Relaxed surfaces of K2Pd6Sb (C2/m)

Miller indices refer to the conventional cell with roughly a = 10.2 Å, b = 5.8 Å, c = 6.5 Å, beta = 104.9°. A slab's termination, or an adsorbate's site, needn't be the most stable one. Unless it was free, the lattice is the bulk crystal's, which may come from another functional.

A (110) slab (6 K, 18 Pd and 3 Sb atoms), relaxed in r2SCAN:
27
Lattice="5.7892 0 0 -1.4739 6.2767 0 0 0 29.414" pbc="T T F"
K 1.43 5.734 7.545
Pd 4.296 4.352 8.011
Pd 1.429 2.154 9.176
Pd 4.304 2.078 9.314
Sb 0.009 0.017 9.697
Pd 0.025 4.203 10.305
Pd 2.784 4.184 10.305
K 2.867 0.693 11.527
Pd 0.002 1.796 11.723
Pd 1.428 3.808 12.754
K 4.323 4.885 12.906
Pd 4.364 1.455 14.14
Pd 1.436 1.425 14.157
Sb 1.424 5.598 14.707
Pd -0.043 3.464 15.274
Pd 2.885 3.493 15.257
K -0.002 0.034 16.508
Pd 2.893 1.111 16.66
Pd 4.319 3.123 17.691
K 1.454 4.226 17.887
Pd 1.537 0.735 19.109
Pd 4.295 0.716 19.109
Sb 4.312 4.901 19.717
Pd 0.017 2.841 20.1
Pd 2.892 2.765 20.238
Pd 0.025 0.566 21.403
K 1.417 5.461 21.869

A (001) slab (12 K, 36 Pd and 6 Sb atoms), relaxed in r2SCAN:
54
Lattice="5.7892 0 0 -0.0055 10.0241 0 0 0 34.2164" pbc="T T F"
Sb 0.018 9.977 8.137
K 5.715 3.561 8.228
K 2.884 8.136 8.301
Pd 1.537 1.037 9.849
Pd 4.24 1.013 9.801
Pd 2.867 3.425 9.876
Pd 1.475 5.788 9.878
Pd 4.321 5.821 9.926
Pd 0.001 8.1 9.858
Pd 2.828 9.992 11.934
Pd 5.752 10.021 11.888
Pd 4.308 2.594 11.99
Pd 5.755 5.001 12.004
Pd 1.483 7.567 11.987
Pd 2.897 5.008 12.063
K 1.417 2.5 13.034
K 4.35 7.527 13.049
Sb 4.315 0.845 13.953
Sb 1.41 5.867 14.031
K 1.413 9.21 14.925
K 4.304 4.192 14.983
Pd -0.001 1.691 16.013
Pd 2.867 1.681 15.996
Pd 1.407 4.15 16.049
Pd 5.746 6.712 16.033
Pd 4.316 9.178 16.022
Pd 2.89 6.725 16.058
Pd 1.369 0.838 18.158
Pd 4.303 0.851 18.183
Pd 2.853 3.413 18.167
Pd 1.393 5.883 18.22
Pd 4.261 5.872 18.204
Pd 5.728 8.409 18.195
K 5.745 3.371 19.234
K 2.841 8.377 19.291
Sb 2.849 1.696 20.186
Sb 5.734 6.719 20.263
K 5.699 0.036 21.168
K 2.843 5.063 21.183
Pd 1.362 2.556 22.153
Pd 4.294 2.562 22.212
Pd 5.74 4.969 22.226
Pd 2.771 10.02 22.23
Pd 1.426 7.596 22.282
Pd 4.291 7.566 22.328
Pd 5.728 1.743 24.29
Pd 2.785 1.775 24.339
Pd 1.392 4.138 24.34
Pd 2.723 6.526 24.368
Pd 0.02 6.55 24.415
Pd 4.253 9.487 24.358
K 1.37 9.451 25.915
K 4.334 4.002 25.988
Sb 4.236 7.61 26.08

A (100) slab (6 K, 18 Pd and 3 Sb atoms), relaxed in r2SCAN:
27
Lattice="5.7865 0 0 0 6.4474 0 0 0 27.9757" pbc="T T F"
K 0 3.807 7.115
Pd 1.425 0.513 7.982
Pd 4.361 0.513 7.982
Pd 2.893 2.739 8.238
Sb 2.893 5.138 9.119
Pd 2.893 1.045 10.362
Pd 1.366 3.363 10.44
Pd 4.421 3.363 10.44
K 0 6.385 10.58
Pd 1.46 1.751 12.631
Pd 4.327 1.751 12.631
K 2.893 5.033 12.606
Pd 0 4.061 12.892
Sb 0 0 13.988
Pd 0 2.386 15.084
Pd 1.46 4.697 15.344
Pd 4.327 4.697 15.344
K 2.893 1.415 15.37
K 0 0.063 17.396
Pd 1.366 3.084 17.535
Pd 4.421 3.084 17.535
Pd 2.893 5.403 17.614
Sb 2.893 1.309 18.857
Pd 2.893 3.708 19.737
Pd 1.425 5.935 19.993
Pd 4.361 5.935 19.993
K 0 2.641 20.861

A (010) slab (8 K, 24 Pd and 4 Sb atoms), relaxed in r2SCAN with the first 18 atoms held:
36
Lattice="6.4474 0 0 2.6468 9.6732 0 0 0 25.7149" pbc="T T F"
K 1.356 1.371 10.673
Pd 5.383 3.743 10.673
Sb 1.323 4.837 10.673
Pd 3.712 5.931 10.673
K 7.738 8.302 10.673
Pd 4.704 1.354 12.091
Pd 3.067 3.482 12.148
Pd 6.027 6.191 12.148
Pd 4.39 8.319 12.091
Sb 0 0 13.566
Pd 2.388 1.094 13.566
K 6.415 3.465 13.566
K 2.679 6.208 13.566
Pd 6.706 8.579 13.566
Pd 4.704 1.354 15.042
Pd 3.067 3.482 14.985
Pd 6.027 6.191 14.985
Pd 4.39 8.319 15.042
K 6.258 3.474 7.444
K 2.853 6.199 7.447
Pd 2.372 1.052 7.948
Pd 6.729 8.622 7.944
Sb 2.653 9.67 7.874
Pd 3.051 3.47 9.25
Pd 6.044 6.203 9.249
Pd 4.742 1.39 9.294
Pd 4.359 8.288 9.305
Pd 6.718 8.694 16.339
Pd 3.69 5.935 16.354
Pd 5.449 3.765 16.467
Sb 7.756 4.897 16.514
K 1.33 1.242 16.865
Pd 4.517 1.39 17.589
Pd 5.998 6.459 17.624
Pd 3.163 3.691 17.799
K 2.447 7.811 18.518
